Relaxed surfaces of Mg2Zn (Fddd)

Miller indices refer to the conventional cell with roughly a = 5.4 Å, b = 9.3 Å, c = 18.9 Å. A slab's termination, or an adsorbate's site, needn't be the most stable one. Unless it was free, the lattice is the bulk crystal's, which may come from another functional.

A (001) slab (8 Mg and 4 Zn atoms), relaxed in r2SCAN with the first 6 atoms held:
12
Lattice="5.3886 0 0 -2.6679 4.6818 0 0 0 22.0484" pbc="T T F"
Mg -0.663 2.673 5.947
Mg 2.05 4.35 5.947
Mg 2.027 1.17 7.134
Zn -2.001 3.511 8.235
Zn 0.693 3.511 8.217
Mg -0.667 1.17 9.006
Mg 2.038 2.722 10.587
Mg -0.651 4.3 10.587
Mg -0.667 1.17 12.1
Zn 2.027 1.17 13.039
Zn 0.693 3.511 13.022
Mg -2.001 3.511 13.573

A (001) slab with H added as an adsorbate (1 H, 24 Mg and 12 Zn atoms), relaxed in r2SCAN with the first 18 atoms held:
37
Lattice="-8.0565 4.6818 0 -0.0527 -9.3635 0 0 0 22.0484" pbc="T T F"
Mg -2.054 -5.852 6.008
Mg -4.722 -1.17 6.008
Mg -7.39 3.511 6.008
Zn -6.082 -3.511 6.546
Zn -0.693 -3.511 6.546
Zn -3.361 1.17 6.546
Zn -4.748 -5.852 6.564
Zn -7.416 -1.17 6.564
Zn -2.027 -1.17 6.564
Mg -0.72 -8.193 7.464
Mg -3.388 -3.511 7.464
Mg -6.056 1.17 7.464
Mg -3.395 -6.638 9.006
Mg -6.1 -5.066 9.006
Mg -0.712 -5.066 9.006
Mg -6.063 -1.956 9.006
Mg -0.675 -1.956 9.006
Mg -3.38 -0.384 9.006
Mg -0.72 -8.193 10.58
Mg -3.346 -3.511 10.564
Mg -6.097 1.17 10.564
Zn -4.748 -5.852 11.291
Zn -4.722 -1.17 11.279
Zn -2.051 -5.868 11.357
Zn -7.419 -1.183 11.375
Zn -2.024 -1.158 11.375
Zn -7.392 3.527 11.357
Mg -6.016 -3.508 12.254
Mg -3.427 1.167 12.254
Mg -0.693 -3.511 12.442
Mg -0.706 -6.68 13.603
Mg -3.443 -4.981 13.573
Mg -3.41 -2.028 13.583
Mg -6.033 -0.313 13.583
Mg -0.681 -0.343 13.603
Mg -6 2.64 13.573
H -0.72 -8.193 14.663

A (001) slab with H added as an adsorbate (1 H, 24 Mg and 12 Zn atoms), relaxed in r2SCAN with the first 18 atoms held:
37
Lattice="-8.0565 4.6818 0 -0.0527 -9.3635 0 0 0 22.0484" pbc="T T F"
Mg -0.716 -6.691 5.947
Mg -3.391 -5.014 5.947
Mg -3.384 -2.009 5.947
Mg -6.059 -0.332 5.947
Mg -0.671 -0.332 5.947
Mg -6.052 2.673 5.947
Mg -6.082 -3.511 7.134
Mg -0.693 -3.511 7.134
Mg -3.361 1.17 7.134
Zn -4.748 -5.852 8.217
Zn -2.054 -5.852 8.235
Zn -7.416 -1.17 8.217
Zn -4.722 -1.17 8.235
Zn -2.027 -1.17 8.217
Zn -7.39 3.511 8.235
Mg -0.72 -8.193 9.006
Mg -3.388 -3.511 9.006
Mg -6.056 1.17 9.006
Mg -3.37 -6.632 10.562
Mg -6.067 -5.076 10.554
Mg -0.698 -5.037 10.564
Mg -6.104 -1.954 10.59
Mg -0.676 -1.93 10.555
Mg -3.381 -0.381 10.555
Mg -3.342 -3.472 12.083
Mg -6.074 1.178 12.116
Mg -0.679 -8.144 12.169
Zn -4.732 -5.885 12.999
Zn -5.978 -3.573 12.963
Zn -0.711 -3.429 12.959
Zn -7.377 -1.102 13.036
Zn -2.004 -1.094 12.984
Zn -3.361 1.184 12.955
Mg -2.068 -5.776 13.534
Mg -4.696 -1.173 13.534
Mg -7.371 3.535 13.535
H -0.448 -6.757 13.844

A (001) slab with H added as an adsorbate (1 H, 24 Mg and 12 Zn atoms), relaxed in r2SCAN with the first 18 atoms held:
37
Lattice="-8.0565 4.6818 0 -0.0527 -9.3635 0 0 0 22.0484" pbc="T T F"
Mg -0.716 -6.691 5.947
Mg -3.391 -5.014 5.947
Mg -3.384 -2.009 5.947
Mg -6.059 -0.332 5.947
Mg -0.671 -0.332 5.947
Mg -6.052 2.673 5.947
Mg -6.082 -3.511 7.134
Mg -0.693 -3.511 7.134
Mg -3.361 1.17 7.134
Zn -4.748 -5.852 8.217
Zn -2.054 -5.852 8.235
Zn -7.416 -1.17 8.217
Zn -4.722 -1.17 8.235
Zn -2.027 -1.17 8.217
Zn -7.39 3.511 8.235
Mg -0.72 -8.193 9.006
Mg -3.388 -3.511 9.006
Mg -6.056 1.17 9.006
Mg -6.087 -5.095 10.537
Mg -0.688 -1.928 10.537
Mg -3.407 -6.643 10.563
Mg -0.688 -5.09 10.633
Mg -6.087 -1.933 10.633
Mg -3.368 -0.38 10.563
Mg -0.712 -8.188 12.079
Mg -3.388 -3.511 12.12
Mg -6.063 1.166 12.079
Zn -6.033 -3.599 12.928
Zn -0.742 -3.424 12.928
Zn -4.723 -5.883 12.996
Zn -7.416 -1.17 13.026
Zn -2.053 -1.14 12.996
Zn -3.361 1.17 13.008
Mg -2.007 -5.849 13.547
Mg -4.768 -1.174 13.547
Mg -7.39 3.511 13.51
H -7.416 -1.17 14.621

A (001) slab with N added as an adsorbate (24 Mg, 1 N and 12 Zn atoms), relaxed in r2SCAN with the first 18 atoms held:
37
Lattice="-8.0565 4.6818 0 -0.0527 -9.3635 0 0 0 22.0484" pbc="T T F"
Mg -2.054 -5.852 6.008
Mg -4.722 -1.17 6.008
Mg -7.39 3.511 6.008
Zn -6.082 -3.511 6.546
Zn -0.693 -3.511 6.546
Zn -3.361 1.17 6.546
Zn -4.748 -5.852 6.564
Zn -7.416 -1.17 6.564
Zn -2.027 -1.17 6.564
Mg -0.72 -8.193 7.464
Mg -3.388 -3.511 7.464
Mg -6.056 1.17 7.464
Mg -3.395 -6.638 9.006
Mg -6.1 -5.066 9.006
Mg -0.712 -5.066 9.006
Mg -6.063 -1.956 9.006
Mg -0.675 -1.956 9.006
Mg -3.38 -0.384 9.006
Mg -6.006 1.171 10.399
Mg -0.714 -8.291 10.593
Mg -3.411 -3.459 10.553
Zn -2.008 -5.876 11.342
Zn -4.631 -5.818 11.349
Zn -7.459 -1.195 11.362
Zn -4.849 -1.084 11.417
Zn -2.145 -1.12 11.36
Zn -7.253 3.391 11.393
Mg -0.858 -3.465 12.241
Mg -6.066 -3.496 12.257
Mg -3.353 1.195 12.388
N -7.413 2.209 13.245
Mg -6.386 0.378 13.354
Mg -0.65 -7.068 13.566
Mg -3.561 -2.006 13.611
Mg -3.141 -4.991 13.695
Mg -0.616 -0.842 13.673
Mg -5.747 3.177 13.801

A (001) slab with N added as an adsorbate (24 Mg, 1 N and 12 Zn atoms), relaxed in r2SCAN with the first 18 atoms held:
37
Lattice="-8.0565 4.6818 0 -0.0527 -9.3635 0 0 0 22.0484" pbc="T T F"
Mg -2.054 -5.852 6.008
Mg -4.722 -1.17 6.008
Mg -7.39 3.511 6.008
Zn -6.082 -3.511 6.546
Zn -0.693 -3.511 6.546
Zn -3.361 1.17 6.546
Zn -4.748 -5.852 6.564
Zn -7.416 -1.17 6.564
Zn -2.027 -1.17 6.564
Mg -0.72 -8.193 7.464
Mg -3.388 -3.511 7.464
Mg -6.056 1.17 7.464
Mg -3.395 -6.638 9.006
Mg -6.1 -5.066 9.006
Mg -0.712 -5.066 9.006
Mg -6.063 -1.956 9.006
Mg -0.675 -1.956 9.006
Mg -3.38 -0.384 9.006
Mg -3.417 -3.432 10.559
Mg -6.053 1.095 10.567
Mg -0.664 -8.164 10.667
Zn -4.796 -5.812 11.327
Zn -2.172 -5.75 11.302
Zn -4.715 -1.15 11.33
Zn -7.366 3.381 11.258
Zn -7.427 -1.236 11.432
Zn -2.007 -1.146 11.352
Mg -3.43 1.229 12.3
Mg -5.927 -3.484 12.449
Mg -0.714 -3.49 12.395
N -7.874 -2.979 12.559
Mg -0.534 -0.014 13.363
Mg -3.318 -1.893 13.622
Mg -5.991 -0.184 13.599
Mg -6.056 2.73 13.614
Mg -0.851 -6.369 13.698
Mg -3.441 -4.914 13.652

A (001) slab (24 Mg and 12 Zn atoms), relaxed in r2SCAN with the first 18 atoms held:
36
Lattice="-8.0565 4.6818 0 -0.0527 -9.3635 0 0 0 22.0484" pbc="T T F"
Mg -2.054 -5.852 6.008
Mg -4.722 -1.17 6.008
Mg -7.39 3.511 6.008
Zn -6.082 -3.511 6.546
Zn -0.693 -3.511 6.546
Zn -3.361 1.17 6.546
Zn -4.748 -5.852 6.564
Zn -7.416 -1.17 6.564
Zn -2.027 -1.17 6.564
Mg -0.72 -8.193 7.464
Mg -3.388 -3.511 7.464
Mg -6.056 1.17 7.464
Mg -3.395 -6.638 9.006
Mg -6.1 -5.066 9.006
Mg -0.712 -5.066 9.006
Mg -6.063 -1.956 9.006
Mg -0.675 -1.956 9.006
Mg -3.38 -0.384 9.006
Mg -0.718 -8.181 10.586
Mg -3.386 -3.496 10.587
Mg -6.053 1.183 10.589
Zn -4.742 -5.836 11.345
Zn -2.056 -5.838 11.326
Zn -7.417 -1.156 11.349
Zn -4.724 -1.158 11.325
Zn -2.024 -1.158 11.345
Zn -7.387 3.524 11.324
Mg -6.079 -3.497 12.426
Mg -0.693 -3.494 12.429
Mg -3.36 1.183 12.431
Mg -0.705 -6.693 13.607
Mg -3.389 -4.991 13.614
Mg -3.384 -1.999 13.607
Mg -6.067 -0.293 13.605
Mg -0.675 -0.327 13.614
Mg -6.044 2.699 13.613

A (101) slab with H added as an adsorbate (1 H, 32 Mg and 16 Zn atoms), relaxed in r2SCAN with the first 24 atoms held:
49
Lattice="9.318 0 0 0 9.6517 0 0 0 23.4208" pbc="T T F"
Zn 3.584 1.296 6.137
Zn 5.734 6.122 6.137
Mg 8.097 2.033 6.349
Mg 1.221 6.859 6.349
Mg 1.85 3.343 6.455
Mg 7.469 8.169 6.455
Mg 5.195 3.441 6.571
Mg 4.123 8.267 6.571
Mg 1.174 0.135 6.902
Mg 8.144 4.961 6.902
Zn 5.812 0.732 7.143
Zn 3.506 5.558 7.143
Zn 8.116 0.28 8.464
Zn 1.202 5.106 8.464
Mg 3.497 0.952 8.893
Mg 5.821 5.778 8.893
Mg 0.463 2.483 9.131
Mg 8.855 7.309 9.131
Mg 6.587 2.476 9.208
Mg 2.731 7.302 9.208
Mg 3.479 3.917 9.547
Mg 5.839 8.743 9.547
Zn 8.233 4.686 9.735
Zn 1.085 9.512 9.735
Zn 5.732 4.2 11.154
Zn 3.59 9.029 11.183
Mg 8.148 0.128 11.374
Mg 1.166 4.962 11.371
Mg 1.927 1.565 11.712
Mg 7.399 6.372 11.719
Mg 5.13 1.581 11.78
Mg 4.2 6.394 11.779
Mg 8.134 3.098 12.025
Mg 1.18 7.934 12.008
Zn 3.437 3.772 12.441
Zn 5.872 8.604 12.446
Zn 8.178 8.105 13.749
Zn 1.172 3.306 13.764
Mg 5.825 3.926 13.973
Mg 3.487 8.722 14.022
Mg 0.554 0.616 14.373
Mg 6.488 0.718 14.443
Mg 8.783 5.434 14.37
Mg 2.803 5.55 14.441
Mg 3.453 2.019 14.569
Mg 5.889 6.865 14.564
Zn 8.228 2.826 14.752
Zn 1.071 7.592 14.766
H 8.212 1.289 15.441

A (101) slab with H added as an adsorbate (1 H, 32 Mg and 16 Zn atoms), relaxed in r2SCAN with the first 24 atoms held:
49
Lattice="9.318 0 0 0 9.6517 0 0 0 23.4208" pbc="T T F"
Zn 3.584 1.296 6.137
Zn 5.734 6.122 6.137
Mg 8.097 2.033 6.349
Mg 1.221 6.859 6.349
Mg 1.85 3.343 6.455
Mg 7.469 8.169 6.455
Mg 5.195 3.441 6.571
Mg 4.123 8.267 6.571
Mg 1.174 0.135 6.902
Mg 8.144 4.961 6.902
Zn 5.812 0.732 7.143
Zn 3.506 5.558 7.143
Zn 8.116 0.28 8.464
Zn 1.202 5.106 8.464
Mg 3.497 0.952 8.893
Mg 5.821 5.778 8.893
Mg 0.463 2.483 9.131
Mg 8.855 7.309 9.131
Mg 6.587 2.476 9.208
Mg 2.731 7.302 9.208
Mg 3.479 3.917 9.547
Mg 5.839 8.743 9.547
Zn 8.233 4.686 9.735
Zn 1.085 9.512 9.735
Zn 3.568 9.036 11.138
Zn 5.742 4.201 11.206
Mg 8.143 0.118 11.394
Mg 1.193 4.94 11.359
Mg 1.942 1.577 11.702
Mg 4.182 6.411 11.743
Mg 7.418 6.394 11.729
Mg 5.138 1.549 11.777
Mg 8.177 3.105 12.018
Mg 1.176 7.912 12.012
Zn 3.475 3.769 12.436
Zn 5.875 8.59 12.444
Zn 1.23 3.289 13.797
Zn 8.246 8.095 13.841
Mg 5.869 3.869 14.047
Mg 3.527 8.737 13.958
Mg 8.907 5.427 14.323
Mg 0.594 0.59 14.381
Mg 6.561 0.705 14.449
Mg 3.486 1.973 14.544
Mg 2.947 5.508 14.474
Mg 5.945 6.874 14.543
Zn 8.312 2.762 14.766
Zn 1.198 7.555 14.788
H 4.996 5.322 15.124

A (101) slab with N added as an adsorbate (32 Mg, 1 N and 16 Zn atoms), relaxed in r2SCAN with the first 24 atoms held:
49
Lattice="9.318 0 0 0 9.6517 0 0 0 23.4208" pbc="T T F"
Zn 3.584 1.296 6.137
Zn 5.734 6.122 6.137
Mg 8.097 2.033 6.349
Mg 1.221 6.859 6.349
Mg 1.85 3.343 6.455
Mg 7.469 8.169 6.455
Mg 5.195 3.441 6.571
Mg 4.123 8.267 6.571
Mg 1.174 0.135 6.902
Mg 8.144 4.961 6.902
Zn 5.812 0.732 7.143
Zn 3.506 5.558 7.143
Zn 8.116 0.28 8.464
Zn 1.202 5.106 8.464
Mg 3.497 0.952 8.893
Mg 5.821 5.778 8.893
Mg 0.463 2.483 9.131
Mg 8.855 7.309 9.131
Mg 6.587 2.476 9.208
Mg 2.731 7.302 9.208
Mg 3.479 3.917 9.547
Mg 5.839 8.743 9.547
Zn 8.233 4.686 9.735
Zn 1.085 9.512 9.735
Zn 5.708 4.237 11.157
Mg 8.17 0.245 11.299
Mg 1.155 4.982 11.347
Zn 3.626 9.003 11.302
Mg 1.85 1.535 11.693
Mg 5.103 1.643 11.732
Mg 7.409 6.452 11.668
Mg 1.17 7.97 12.046
Mg 8.078 3.2 12.068
Mg 4.246 6.36 12.071
Zn 3.342 3.665 12.389
Zn 5.934 8.742 12.408
Zn 8.188 8.301 13.66
Zn 1.102 3.317 13.778
Mg 5.528 4.346 13.992
N 4.472 6.248 14.222
Mg 3.643 8.272 14.224
Mg 8.87 5.566 14.255
Mg 0.323 0.8 14.405
Mg 3.388 1.758 14.411
Mg 6.428 0.851 14.49
Mg 2.627 5.501 14.526
Mg 6.211 7.063 14.743
Zn 8.012 3.043 14.806
Zn 1.012 7.785 14.837

A (101) slab with N added as an adsorbate (32 Mg, 1 N and 16 Zn atoms), relaxed in r2SCAN with the first 24 atoms held:
49
Lattice="9.318 0 0 0 9.6517 0 0 0 23.4208" pbc="T T F"
Zn 3.584 1.296 6.137
Zn 5.734 6.122 6.137
Mg 8.097 2.033 6.349
Mg 1.221 6.859 6.349
Mg 1.85 3.343 6.455
Mg 7.469 8.169 6.455
Mg 5.195 3.441 6.571
Mg 4.123 8.267 6.571
Mg 1.174 0.135 6.902
Mg 8.144 4.961 6.902
Zn 5.812 0.732 7.143
Zn 3.506 5.558 7.143
Zn 8.116 0.28 8.464
Zn 1.202 5.106 8.464
Mg 3.497 0.952 8.893
Mg 5.821 5.778 8.893
Mg 0.463 2.483 9.131
Mg 8.855 7.309 9.131
Mg 6.587 2.476 9.208
Mg 2.731 7.302 9.208
Mg 3.479 3.917 9.547
Mg 5.839 8.743 9.547
Zn 8.233 4.686 9.735
Zn 1.085 9.512 9.735
Zn 5.732 4.196 11.172
Mg 1.13 5.053 11.221
Zn 3.566 9.06 11.167
Mg 8.152 0.176 11.302
Mg 4.359 6.431 11.688
Mg 4.96 1.653 11.796
Mg 7.545 6.445 11.842
Mg 1.674 1.593 11.881
Mg 8.071 3.155 12.012
Mg 1.276 7.944 12.198
Zn 3.242 3.861 12.449
Zn 5.867 8.669 12.458
Zn 0.996 3.948 13.765
Zn 7.944 8.949 13.917
Mg 5.477 3.917 14.027
Mg 3.597 8.735 14.01
N 1.877 7.645 14.234
Mg 2.921 5.88 14.336
Zn 8.002 4.588 14.438
Mg 2.926 2.056 14.63
Mg 6.191 6.829 14.593
Zn 1.059 9.455 14.561
Mg 5.881 0.891 14.734
Mg 8.784 1.882 14.683
Mg 0.11 6.769 14.673

A (101) slab (32 Mg and 16 Zn atoms), relaxed in r2SCAN with the first 24 atoms held:
48
Lattice="9.318 0 0 0 9.6517 0 0 0 23.4208" pbc="T T F"
Zn 3.584 1.296 6.137
Zn 5.734 6.122 6.137
Mg 8.097 2.033 6.349
Mg 1.221 6.859 6.349
Mg 1.85 3.343 6.455
Mg 7.469 8.169 6.455
Mg 5.195 3.441 6.571
Mg 4.123 8.267 6.571
Mg 1.174 0.135 6.902
Mg 8.144 4.961 6.902
Zn 5.812 0.732 7.143
Zn 3.506 5.558 7.143
Zn 8.116 0.28 8.464
Zn 1.202 5.106 8.464
Mg 3.497 0.952 8.893
Mg 5.821 5.778 8.893
Mg 0.463 2.483 9.131
Mg 8.855 7.309 9.131
Mg 6.587 2.476 9.208
Mg 2.731 7.302 9.208
Mg 3.479 3.917 9.547
Mg 5.839 8.743 9.547
Zn 8.233 4.686 9.735
Zn 1.085 9.512 9.735
Zn 5.736 4.197 11.171
Zn 3.576 9.023 11.173
Mg 8.14 0.132 11.37
Mg 1.177 4.956 11.37
Mg 1.919 1.573 11.715
Mg 7.39 6.401 11.709
Mg 5.121 1.571 11.785
Mg 4.196 6.398 11.782
Mg 8.148 3.107 12.012
Mg 1.166 7.93 12.019
Zn 3.449 3.772 12.449
Zn 5.867 8.599 12.45
Zn 1.149 3.302 13.79
Zn 8.16 8.132 13.785
Mg 5.825 3.904 14.01
Mg 3.483 8.723 14.016
Mg 0.532 0.614 14.372
Mg 8.773 5.432 14.356
Mg 2.804 5.546 14.448
Mg 6.496 0.705 14.466
Mg 3.434 2.009 14.559
Mg 5.878 6.842 14.568
Zn 8.224 2.754 14.759
Zn 1.064 7.584 14.773

A (013) slab (32 Mg and 16 Zn atoms), relaxed in r2SCAN:
48
Lattice="5.4149 0 0 0 16.7685 0 0 0 23.3445" pbc="T T F"
Zn 4.609 7.802 7.302
Zn 0.806 16.186 7.302
Mg 3.521 3.365 7.572
Mg 1.894 11.749 7.572
Mg 3.527 0.037 7.736
Mg 0.589 5.438 7.746
Mg 1.888 8.421 7.736
Mg 4.826 13.823 7.746
Mg 0.753 2.039 8.15
Mg 4.662 10.424 8.15
Zn 3.266 5.997 8.358
Zn 2.149 14.381 8.358
Zn 1.961 4.076 9.733
Zn 3.453 12.461 9.733
Mg 4.592 7.946 10.079
Mg 0.823 16.33 10.079
Mg 3.382 1.706 10.343
Mg 2.032 10.09 10.343
Mg 4.662 4.569 10.413
Mg 0.753 12.954 10.413
Mg 1.887 6.675 10.758
Mg 3.528 15.059 10.758
Zn 0.672 2.196 11.007
Zn 4.743 10.58 11.007
Zn 4.743 0.273 12.337
Zn 0.672 8.658 12.337
Mg 1.887 4.179 12.586
Mg 3.528 12.563 12.586
Mg 4.662 6.285 12.932
Mg 0.753 14.669 12.932
Mg 2.032 0.763 13.002
Mg 3.382 9.148 13.002
Mg 4.592 2.908 13.265
Mg 0.823 11.293 13.265
Zn 1.961 6.778 13.611
Zn 3.453 15.162 13.611
Zn 3.266 4.857 14.987
Zn 2.149 13.242 14.987
Mg 4.662 0.43 15.195
Mg 0.753 8.814 15.195
Mg 1.888 2.433 15.609
Mg 0.589 5.416 15.599
Mg 3.527 10.817 15.609
Mg 4.826 13.8 15.599
Mg 3.521 7.489 15.773
Mg 1.894 15.873 15.773
Zn 4.609 3.052 16.043
Zn 0.806 11.437 16.043

A (013) slab with H added as an adsorbate (1 H, 64 Mg and 32 Zn atoms), relaxed in r2SCAN with the first 48 atoms held:
97
Lattice="10.8297 0 0 0 16.7685 0 0 0 23.3445" pbc="T T F"
Zn 4.609 7.802 6.052
Zn 10.024 7.802 6.052
Zn 0.806 16.186 6.052
Zn 6.221 16.186 6.052
Mg 3.521 3.365 6.322
Mg 8.935 3.365 6.322
Mg 1.894 11.749 6.322
Mg 7.309 11.749 6.322
Mg 3.527 0.037 6.486
Mg 8.942 0.037 6.486
Mg 0.589 5.438 6.496
Mg 6.004 5.438 6.496
Mg 1.888 8.421 6.486
Mg 7.302 8.421 6.486
Mg 4.826 13.823 6.496
Mg 10.241 13.823 6.496
Mg 0.753 2.039 6.9
Mg 6.168 2.039 6.9
Mg 4.662 10.424 6.9
Mg 10.077 10.424 6.9
Zn 3.266 5.997 7.108
Zn 8.681 5.997 7.108
Zn 2.149 14.381 7.108
Zn 7.564 14.381 7.108
Zn 1.961 4.076 8.483
Zn 7.376 4.076 8.483
Zn 3.453 12.461 8.483
Zn 8.868 12.461 8.483
Mg 4.592 7.946 8.829
Mg 10.007 7.946 8.829
Mg 0.823 16.33 8.829
Mg 6.238 16.33 8.829
Mg 3.382 1.706 9.093
Mg 8.797 1.706 9.093
Mg 2.032 10.09 9.093
Mg 7.447 10.09 9.093
Mg 4.662 4.569 9.163
Mg 10.077 4.569 9.163
Mg 0.753 12.954 9.163
Mg 6.168 12.954 9.163
Mg 1.887 6.675 9.508
Mg 7.302 6.675 9.508
Mg 3.528 15.059 9.508
Mg 8.943 15.059 9.508
Zn 0.672 2.196 9.757
Zn 6.087 2.196 9.757
Zn 4.743 10.58 9.757
Zn 10.158 10.58 9.757
Zn 4.735 0.275 11.078
Zn 10.145 0.275 11.082
Zn 6.085 8.649 11.107
Zn 0.674 8.654 11.085
Mg 1.861 4.168 11.322
Mg 7.289 4.182 11.333
Mg 3.536 12.573 11.337
Mg 8.94 12.558 11.337
Mg 4.66 6.27 11.644
Mg 2.02 0.76 11.729
Mg 7.438 0.766 11.742
Mg 10.065 6.295 11.678
Mg 3.382 9.149 11.744
Mg 8.802 9.154 11.739
Mg 0.734 14.684 11.682
Mg 6.151 14.681 11.676
Mg 4.561 2.901 11.989
Mg 9.974 2.905 12.007
Mg 0.847 11.296 11.994
Mg 6.246 11.284 12.007
Zn 1.958 6.765 12.349
Zn 7.384 6.785 12.353
Zn 3.441 15.176 12.357
Zn 8.841 15.159 12.353
Zn 3.236 4.848 13.677
Zn 7.532 13.229 13.746
Zn 2.12 13.276 13.733
Zn 8.644 4.89 13.767
Mg 10.054 0.447 13.931
Mg 4.656 0.468 13.941
Mg 0.765 8.856 13.926
Mg 6.168 8.803 13.98
Mg 1.876 2.441 14.343
Mg 3.462 10.871 14.315
Mg 7.288 2.457 14.357
Mg 0.581 5.415 14.353
Mg 5.96 5.503 14.378
Mg 8.89 10.814 14.383
Mg 4.803 13.816 14.353
Mg 10.207 13.83 14.364
Mg 3.448 7.487 14.511
Mg 8.976 7.516 14.493
Mg 1.879 15.901 14.52
Mg 7.29 15.874 14.521
Zn 4.601 3.11 14.774
Zn 10.001 3.069 14.785
Zn 6.166 11.427 14.786
Zn 0.753 11.474 14.775
H 5.263 7.365 15.048

A (013) slab with H added as an adsorbate (1 H, 64 Mg and 32 Zn atoms), relaxed in r2SCAN with the first 48 atoms held:
97
Lattice="10.8297 0 0 0 16.7685 0 0 0 23.3445" pbc="T T F"
Zn 4.609 7.802 6.052
Zn 10.024 7.802 6.052
Zn 0.806 16.186 6.052
Zn 6.221 16.186 6.052
Mg 3.521 3.365 6.322
Mg 8.935 3.365 6.322
Mg 1.894 11.749 6.322
Mg 7.309 11.749 6.322
Mg 3.527 0.037 6.486
Mg 8.942 0.037 6.486
Mg 0.589 5.438 6.496
Mg 6.004 5.438 6.496
Mg 1.888 8.421 6.486
Mg 7.302 8.421 6.486
Mg 4.826 13.823 6.496
Mg 10.241 13.823 6.496
Mg 0.753 2.039 6.9
Mg 6.168 2.039 6.9
Mg 4.662 10.424 6.9
Mg 10.077 10.424 6.9
Zn 3.266 5.997 7.108
Zn 8.681 5.997 7.108
Zn 2.149 14.381 7.108
Zn 7.564 14.381 7.108
Zn 1.961 4.076 8.483
Zn 7.376 4.076 8.483
Zn 3.453 12.461 8.483
Zn 8.868 12.461 8.483
Mg 4.592 7.946 8.829
Mg 10.007 7.946 8.829
Mg 0.823 16.33 8.829
Mg 6.238 16.33 8.829
Mg 3.382 1.706 9.093
Mg 8.797 1.706 9.093
Mg 2.032 10.09 9.093
Mg 7.447 10.09 9.093
Mg 4.662 4.569 9.163
Mg 10.077 4.569 9.163
Mg 0.753 12.954 9.163
Mg 6.168 12.954 9.163
Mg 1.887 6.675 9.508
Mg 7.302 6.675 9.508
Mg 3.528 15.059 9.508
Mg 8.943 15.059 9.508
Zn 0.672 2.196 9.757
Zn 6.087 2.196 9.757
Zn 4.743 10.58 9.757
Zn 10.158 10.58 9.757
Zn 4.737 0.263 11.087
Zn 10.149 0.266 11.082
Zn 0.677 8.661 11.085
Zn 6.092 8.652 11.067
Mg 1.88 4.177 11.334
Mg 7.298 4.172 11.334
Mg 8.934 12.543 11.329
Mg 3.542 12.55 11.348
Mg 7.441 0.749 11.734
Mg 2.025 0.762 11.73
Mg 4.665 6.297 11.682
Mg 10.08 6.295 11.679
Mg 3.389 9.156 11.741
Mg 8.804 9.153 11.74
Mg 0.741 14.682 11.677
Mg 6.15 14.672 11.685
Mg 4.567 2.895 12.01
Mg 9.988 2.895 12.001
Mg 0.838 11.277 12.002
Mg 6.259 11.274 12.024
Zn 8.845 15.144 12.35
Zn 1.965 6.78 12.36
Zn 7.38 6.774 12.357
Zn 3.444 15.152 12.36
Zn 8.681 4.846 13.738
Zn 3.269 4.854 13.742
Zn 2.119 13.242 13.713
Zn 7.556 13.235 13.709
Mg 4.654 0.435 13.938
Mg 10.066 0.425 13.926
Mg 0.751 8.833 13.938
Mg 6.17 8.819 13.918
Mg 10.222 13.791 14.337
Mg 1.902 2.425 14.352
Mg 7.315 2.425 14.372
Mg 0.591 5.406 14.352
Mg 6.009 5.405 14.356
Mg 3.473 10.814 14.403
Mg 8.92 10.821 14.364
Mg 4.811 13.785 14.383
Mg 3.52 7.491 14.528
Mg 8.944 7.475 14.519
Mg 7.293 15.848 14.527
Mg 1.878 15.859 14.522
Zn 10.028 3.039 14.786
Zn 4.614 3.051 14.799
Zn 0.792 11.449 14.797
Zn 6.261 11.405 14.812
H 4.813 12.014 15.464

A (013) slab with N added as an adsorbate (64 Mg, 1 N and 32 Zn atoms), relaxed in r2SCAN with the first 48 atoms held:
97
Lattice="10.8297 0 0 0 16.7685 0 0 0 23.3445" pbc="T T F"
Zn 4.609 7.802 6.052
Zn 10.024 7.802 6.052
Zn 0.806 16.186 6.052
Zn 6.221 16.186 6.052
Mg 3.521 3.365 6.322
Mg 8.935 3.365 6.322
Mg 1.894 11.749 6.322
Mg 7.309 11.749 6.322
Mg 3.527 0.037 6.486
Mg 8.942 0.037 6.486
Mg 0.589 5.438 6.496
Mg 6.004 5.438 6.496
Mg 1.888 8.421 6.486
Mg 7.302 8.421 6.486
Mg 4.826 13.823 6.496
Mg 10.241 13.823 6.496
Mg 0.753 2.039 6.9
Mg 6.168 2.039 6.9
Mg 4.662 10.424 6.9
Mg 10.077 10.424 6.9
Zn 3.266 5.997 7.108
Zn 8.681 5.997 7.108
Zn 2.149 14.381 7.108
Zn 7.564 14.381 7.108
Zn 1.961 4.076 8.483
Zn 7.376 4.076 8.483
Zn 3.453 12.461 8.483
Zn 8.868 12.461 8.483
Mg 4.592 7.946 8.829
Mg 10.007 7.946 8.829
Mg 0.823 16.33 8.829
Mg 6.238 16.33 8.829
Mg 3.382 1.706 9.093
Mg 8.797 1.706 9.093
Mg 2.032 10.09 9.093
Mg 7.447 10.09 9.093
Mg 4.662 4.569 9.163
Mg 10.077 4.569 9.163
Mg 0.753 12.954 9.163
Mg 6.168 12.954 9.163
Mg 1.887 6.675 9.508
Mg 7.302 6.675 9.508
Mg 3.528 15.059 9.508
Mg 8.943 15.059 9.508
Zn 0.672 2.196 9.757
Zn 6.087 2.196 9.757
Zn 4.743 10.58 9.757
Zn 10.158 10.58 9.757
Zn 4.736 0.273 11.078
Zn 10.156 0.279 11.071
Zn 0.658 8.666 11.08
Zn 6.096 8.656 11.154
Mg 7.313 4.118 11.283
Mg 1.905 4.215 11.343
Mg 3.543 12.57 11.318
Mg 8.952 12.571 11.322
Mg 10.074 6.248 11.641
Mg 4.599 6.282 11.64
Mg 2.037 0.769 11.735
Mg 7.451 0.764 11.727
Mg 3.357 9.183 11.705
Mg 0.753 14.697 11.669
Mg 6.17 14.687 11.673
Mg 8.816 9.165 11.91
Mg 4.572 2.907 12.007
Mg 10.039 2.88 12.008
Mg 0.869 11.32 11.978
Mg 6.23 11.306 12.009
Zn 7.305 6.672 12.282
Zn 3.451 15.177 12.339
Zn 8.869 15.171 12.334
Zn 1.9 6.87 12.49
Zn 8.653 4.701 13.655
Zn 2.173 13.288 13.702
Zn 7.574 13.277 13.719
Zn 3.281 4.928 13.773
Mg 4.671 0.446 13.928
Mg 10.118 0.379 13.919
Mg 0.258 8.903 13.906
Mg 6.737 8.962 14.034
N 8.926 9.015 14.024
Mg 0.585 5.263 14.297
Mg 6.016 5.386 14.349
Mg 3.552 10.889 14.325
Mg 1.916 2.417 14.354
Mg 7.275 2.376 14.387
Mg 3.768 7.68 14.388
Mg 4.82 13.875 14.355
Mg 10.262 13.854 14.352
Mg 8.959 10.983 14.466
Mg 1.928 15.881 14.537
Mg 7.315 15.877 14.519
Mg 8.884 7.111 14.592
Zn 0.86 11.495 14.741
Zn 10.01 2.949 14.817
Zn 4.591 3.055 14.789
Zn 6.178 11.548 14.807
